Relaxed surfaces of ScNiPd4Pt8 (P-1)

Miller indices refer to the conventional cell with roughly a = 6.2 Å, b = 6.2 Å, c = 6.2 Å, alpha = 72.5°, beta = 72.5°, gamma = 72.5°. A slab's termination, or an adsorbate's site, needn't be the most stable one. Unless it was free, the lattice is the bulk crystal's, which may come from another functional.

A (12-1) slab with H added as an adsorbate (1 H, 4 Ni, 16 Pd, 32 Pt and 4 Sc atoms, net moment 7.6 μB), relaxed in RPBE with the first 28 atoms held:
57
Lattice="9.724 0 0 2.4057 9.8587 0 0 0 21.8621" pbc="T T F"
Pd 1.595 0.025 6.179
Sc 4.072 1.462 6.194
Pd 6.568 2.837 6.242
Pt 1.583 2.863 6.242
Pd 4.047 4.283 6.174
Pt 1.616 5.666 6.152
Pt 4.051 7.077 6.222
Pt 11.357 8.431 6.181
Pt 8.933 4.294 6.309
Pt 6.538 5.701 6.33
Pt 8.932 7.081 6.285
Pd 6.532 8.467 6.256
Pt 8.984 9.857 6.288
Ni 8.944 1.479 6.412
Sc 2.427 7.071 8.423
Pd 0.021 0.03 8.508
Pt 4.884 0.078 8.529
Pt 2.459 1.44 8.451
Pt 4.853 2.855 8.486
Pd 2.446 4.246 8.519
Pt 4.923 5.676 8.524
Pd 4.915 8.469 8.525
Pt 7.309 1.453 8.568
Pt 9.723 2.841 8.576
Pt 7.3 4.23 8.633
Pd 9.71 5.7 8.569
Ni 7.312 7.093 8.614
Pt 9.701 8.504 8.582
Ni 3.248 2.856 10.748
Pt 3.262 5.732 10.747
Pt 3.27 0.016 10.836
Pt 0.874 1.429 10.807
Pd 5.643 1.482 10.836
Pd 10.575 4.243 10.791
Pt 5.632 4.276 10.836
Pd 8.111 5.706 10.842
Pt 10.558 7.111 10.786
Pt 3.254 8.497 10.796
Pd 8.131 0.06 10.853
Sc 8.134 2.879 10.932
Pt 5.701 7.097 10.883
Pt 8.097 8.512 10.913
Ni 11.306 8.46 12.946
Pt 4.016 4.243 13.033
Pt 1.614 5.638 13.05
Pt 1.574 0.089 13.142
Pd 4.033 1.48 13.104
Pt 1.624 2.86 13.076
Pt 6.502 2.873 13.135
Pt 8.97 7.076 13.122
Pd 6.56 0.066 13.182
Pt 8.919 1.521 13.171
Pt 8.935 4.277 13.21
Pd 6.511 5.661 13.187
Pd 3.978 7.077 13.188
Sc 6.501 8.482 13.17
H 4.284 8.621 14.171

A (12-1) slab with H added as an adsorbate (1 H, 4 Ni, 16 Pd, 32 Pt and 4 Sc atoms, net moment 7.5 μB), relaxed in RPBE with the first 28 atoms held:
57
Lattice="9.724 0 0 2.4057 9.8587 0 0 0 21.8621" pbc="T T F"
Pd 1.595 0.025 6.179
Sc 4.072 1.462 6.194
Pd 6.568 2.837 6.242
Pt 1.583 2.863 6.242
Pd 4.047 4.283 6.174
Pt 1.616 5.666 6.152
Pt 4.051 7.077 6.222
Pt 11.357 8.431 6.181
Pt 8.933 4.294 6.309
Pt 6.538 5.701 6.33
Pt 8.932 7.081 6.285
Pd 6.532 8.467 6.256
Pt 8.984 9.857 6.288
Ni 8.944 1.479 6.412
Sc 2.427 7.071 8.423
Pd 0.021 0.03 8.508
Pt 4.884 0.078 8.529
Pt 2.459 1.44 8.451
Pt 4.853 2.855 8.486
Pd 2.446 4.246 8.519
Pt 4.923 5.676 8.524
Pd 4.915 8.469 8.525
Pt 7.309 1.453 8.568
Pt 9.723 2.841 8.576
Pt 7.3 4.23 8.633
Pd 9.71 5.7 8.569
Ni 7.312 7.093 8.614
Pt 9.701 8.504 8.582
Ni 3.247 2.864 10.746
Pt 3.25 5.731 10.732
Pt 3.276 0.019 10.835
Pt 0.859 1.452 10.782
Pd 5.646 1.49 10.836
Pt 5.64 4.291 10.832
Pd 10.57 4.258 10.792
Pt 10.546 7.117 10.817
Pt 3.246 8.505 10.799
Pd 8.133 0.068 10.852
Sc 8.133 2.89 10.935
Pd 8.114 5.727 10.855
Pt 5.704 7.105 10.878
Pt 8.104 8.517 10.904
Pt 4.035 4.254 13.034
Pt 1.649 5.659 13.047
Ni 11.363 8.497 12.956
Pt 1.593 0.101 13.079
Pd 4.035 1.49 13.109
Pt 1.639 2.874 13.074
Pt 6.513 2.881 13.135
Pd 4.004 7.123 13.127
Pd 6.559 0.082 13.173
Pt 8.938 1.523 13.175
Pt 8.954 4.28 13.197
Pd 6.518 5.669 13.183
Pt 9.012 7.116 13.211
Sc 6.492 8.501 13.165
H 8.886 7.132 14.769

A (12-1) slab with H added as an adsorbate (1 H, 4 Ni, 16 Pd, 32 Pt and 4 Sc atoms, net moment 7.3 μB), relaxed in RPBE with the first 28 atoms held:
57
Lattice="9.724 0 0 2.4057 9.8587 0 0 0 21.8621" pbc="T T F"
Pd 1.595 0.025 6.179
Sc 4.072 1.462 6.194
Pd 6.568 2.837 6.242
Pt 1.583 2.863 6.242
Pd 4.047 4.283 6.174
Pt 1.616 5.666 6.152
Pt 4.051 7.077 6.222
Pt 11.357 8.431 6.181
Pt 8.933 4.294 6.309
Pt 6.538 5.701 6.33
Pt 8.932 7.081 6.285
Pd 6.532 8.467 6.256
Pt 8.984 9.857 6.288
Ni 8.944 1.479 6.412
Sc 2.427 7.071 8.423
Pd 0.021 0.03 8.508
Pt 4.884 0.078 8.529
Pt 2.459 1.44 8.451
Pt 4.853 2.855 8.486
Pd 2.446 4.246 8.519
Pt 4.923 5.676 8.524
Pd 4.915 8.469 8.525
Pt 7.309 1.453 8.568
Pt 9.723 2.841 8.576
Pt 7.3 4.23 8.633
Pd 9.71 5.7 8.569
Ni 7.312 7.093 8.614
Pt 9.701 8.504 8.582
Ni 3.246 2.864 10.746
Pt 3.259 5.731 10.729
Pt 3.269 0.021 10.833
Pt 0.855 1.454 10.781
Pd 5.644 1.489 10.843
Pt 5.638 4.287 10.835
Pd 10.572 4.258 10.791
Pt 10.559 7.119 10.791
Pt 3.246 8.508 10.801
Pd 8.127 0.07 10.858
Sc 8.131 2.888 10.934
Pd 8.117 5.721 10.857
Pt 5.704 7.106 10.879
Pt 8.105 8.517 10.914
Pt 4.029 4.253 13.034
Pt 1.644 5.643 13.048
Ni 11.352 8.502 12.97
Pt 1.578 0.108 13.076
Pd 4.028 1.495 13.105
Pt 1.631 2.877 13.08
Pt 6.511 2.897 13.139
Pd 3.987 7.124 13.124
Pd 6.554 0.12 13.218
Pt 8.939 1.544 13.18
Pt 8.945 4.298 13.205
Pd 6.509 5.683 13.188
Pt 8.971 7.077 13.174
Sc 6.481 8.505 13.165
H 9.768 8.437 13.924

A (12-1) slab with OH added as an adsorbate (1 H, 4 Ni, 1 O, 16 Pd, 32 Pt and 4 Sc atoms, net moment 7.8 μB), relaxed in RPBE with the first 28 atoms held:
58
Lattice="9.724 0 0 2.4057 9.8587 0 0 0 21.8621" pbc="T T F"
Pd 1.595 0.025 6.179
Sc 4.072 1.462 6.194
Pd 6.568 2.837 6.242
Pt 1.583 2.863 6.242
Pd 4.047 4.283 6.174
Pt 1.616 5.666 6.152
Pt 4.051 7.077 6.222
Pt 11.357 8.431 6.181
Pt 8.933 4.294 6.309
Pt 6.538 5.701 6.33
Pt 8.932 7.081 6.285
Pd 6.532 8.467 6.256
Pt 8.984 9.857 6.288
Ni 8.944 1.479 6.412
Sc 2.427 7.071 8.423
Pd 0.021 0.03 8.508
Pt 4.884 0.078 8.529
Pt 2.459 1.44 8.451
Pt 4.853 2.855 8.486
Pd 2.446 4.246 8.519
Pt 4.923 5.676 8.524
Pd 4.915 8.469 8.525
Pt 7.309 1.453 8.568
Pt 9.723 2.841 8.576
Pt 7.3 4.23 8.633
Pd 9.71 5.7 8.569
Ni 7.312 7.093 8.614
Pt 9.701 8.504 8.582
Ni 3.231 2.865 10.736
Pt 3.246 5.738 10.729
Pt 3.275 0.011 10.826
Pd 8.121 0.072 10.849
Pt 0.855 1.426 10.83
Pd 5.647 1.492 10.82
Pt 5.621 4.288 10.834
Pd 10.56 4.256 10.785
Pd 8.1 5.718 10.835
Pt 10.542 7.121 10.783
Pt 3.241 8.5 10.789
Sc 8.122 2.894 10.932
Pt 5.697 7.114 10.887
Pt 8.088 8.519 10.906
Ni 11.3 8.483 12.927
Pd 4.018 1.556 13.034
Pt 3.993 4.272 13.036
Pt 1.561 0.168 13.075
Pt 1.591 2.923 13.095
Pt 6.484 2.892 13.136
Pt 1.581 5.665 13.054
Pd 3.925 7.066 13.093
Pt 8.944 7.107 13.117
Pd 6.539 0.087 13.167
Pt 8.891 1.553 13.172
Pt 8.91 4.309 13.216
Pd 6.499 5.665 13.169
Sc 6.47 8.503 13.328
O 5.155 8.846 14.793
H 4.787 8.969 15.678

A (12-1) slab with OH added as an adsorbate (1 H, 4 Ni, 1 O, 16 Pd, 32 Pt and 4 Sc atoms, net moment 8 μB), relaxed in RPBE with the first 28 atoms held:
58
Lattice="9.724 0 0 2.4057 9.8587 0 0 0 21.8621" pbc="T T F"
Pd 1.595 0.025 6.179
Sc 4.072 1.462 6.194
Pd 6.568 2.837 6.242
Pt 1.583 2.863 6.242
Pd 4.047 4.283 6.174
Pt 1.616 5.666 6.152
Pt 4.051 7.077 6.222
Pt 11.357 8.431 6.181
Pt 8.933 4.294 6.309
Pt 6.538 5.701 6.33
Pt 8.932 7.081 6.285
Pd 6.532 8.467 6.256
Pt 8.984 9.857 6.288
Ni 8.944 1.479 6.412
Sc 2.427 7.071 8.423
Pd 0.021 0.03 8.508
Pt 4.884 0.078 8.529
Pt 2.459 1.44 8.451
Pt 4.853 2.855 8.486
Pd 2.446 4.246 8.519
Pt 4.923 5.676 8.524
Pd 4.915 8.469 8.525
Pt 7.309 1.453 8.568
Pt 9.723 2.841 8.576
Pt 7.3 4.23 8.633
Pd 9.71 5.7 8.569
Ni 7.312 7.093 8.614
Pt 9.701 8.504 8.582
Ni 3.237 2.867 10.744
Pt 3.255 5.735 10.723
Pt 3.267 0.01 10.845
Pd 8.125 0.072 10.849
Pt 0.854 1.457 10.774
Pd 5.638 1.486 10.826
Pt 5.625 4.284 10.835
Pd 10.567 4.265 10.791
Pd 8.104 5.719 10.827
Pt 10.555 7.125 10.78
Pt 3.25 8.508 10.783
Sc 8.126 2.889 10.937
Pt 5.705 7.112 10.882
Pt 8.074 8.52 10.931
Ni 11.331 8.489 12.942
Pt 4.005 4.269 13.031
Pt 1.544 0.126 13.053
Pd 4.011 1.522 13.062
Pt 1.612 2.889 13.082
Pt 6.503 2.882 13.134
Pt 1.616 5.666 13.058
Pd 3.961 7.124 13.093
Pt 8.983 7.087 13.092
Pd 6.565 0.086 13.161
Pt 8.917 1.538 13.186
Pt 8.936 4.297 13.205
Pd 6.509 5.658 13.155
Sc 6.476 8.51 13.596
O 6.336 8.505 15.452
H 6.249 8.49 16.411

A (12-1) slab (4 Ni, 16 Pd, 32 Pt and 4 Sc atoms, net moment 7.8 μB), relaxed in RPBE with the first 28 atoms held:
56
Lattice="9.724 0 0 2.4057 9.8587 0 0 0 21.8621" pbc="T T F"
Pd 1.595 0.025 6.179
Sc 4.072 1.462 6.194
Pd 6.568 2.837 6.242
Pt 1.583 2.863 6.242
Pd 4.047 4.283 6.174
Pt 1.616 5.666 6.152
Pt 4.051 7.077 6.222
Pt 11.357 8.431 6.181
Pt 8.933 4.294 6.309
Pt 6.538 5.701 6.33
Pt 8.932 7.081 6.285
Pd 6.532 8.467 6.256
Pt 8.984 9.857 6.288
Ni 8.944 1.479 6.412
Sc 2.427 7.071 8.423
Pd 0.021 0.03 8.508
Pt 4.884 0.078 8.529
Pt 2.459 1.44 8.451
Pt 4.853 2.855 8.486
Pd 2.446 4.246 8.519
Pt 4.923 5.676 8.524
Pd 4.915 8.469 8.525
Pt 7.309 1.453 8.568
Pt 9.723 2.841 8.576
Pt 7.3 4.23 8.633
Pd 9.71 5.7 8.569
Ni 7.312 7.093 8.614
Pt 9.701 8.504 8.582
Pt 3.254 5.732 10.731
Pt 3.265 0.025 10.833
Pt 0.853 1.456 10.783
Pd 5.638 1.49 10.839
Ni 3.241 2.869 10.751
Pt 5.63 4.284 10.84
Pd 10.569 4.26 10.794
Pd 8.106 5.714 10.844
Pt 10.555 7.119 10.787
Pt 3.248 8.509 10.798
Pd 8.126 0.07 10.854
Sc 8.126 2.888 10.938
Pt 5.699 7.104 10.876
Pt 8.094 8.52 10.91
Pt 4.016 4.262 13.037
Ni 11.334 8.483 12.953
Pt 1.575 0.108 13.079
Pd 4.023 1.497 13.108
Pt 1.624 2.88 13.081
Pt 6.503 2.883 13.141
Pt 1.622 5.667 13.056
Pd 3.983 7.127 13.125
Pt 8.968 7.096 13.122
Pd 6.552 0.078 13.184
Pt 8.922 1.526 13.181
Pt 8.939 4.292 13.209
Pd 6.507 5.677 13.191
Sc 6.483 8.501 13.171
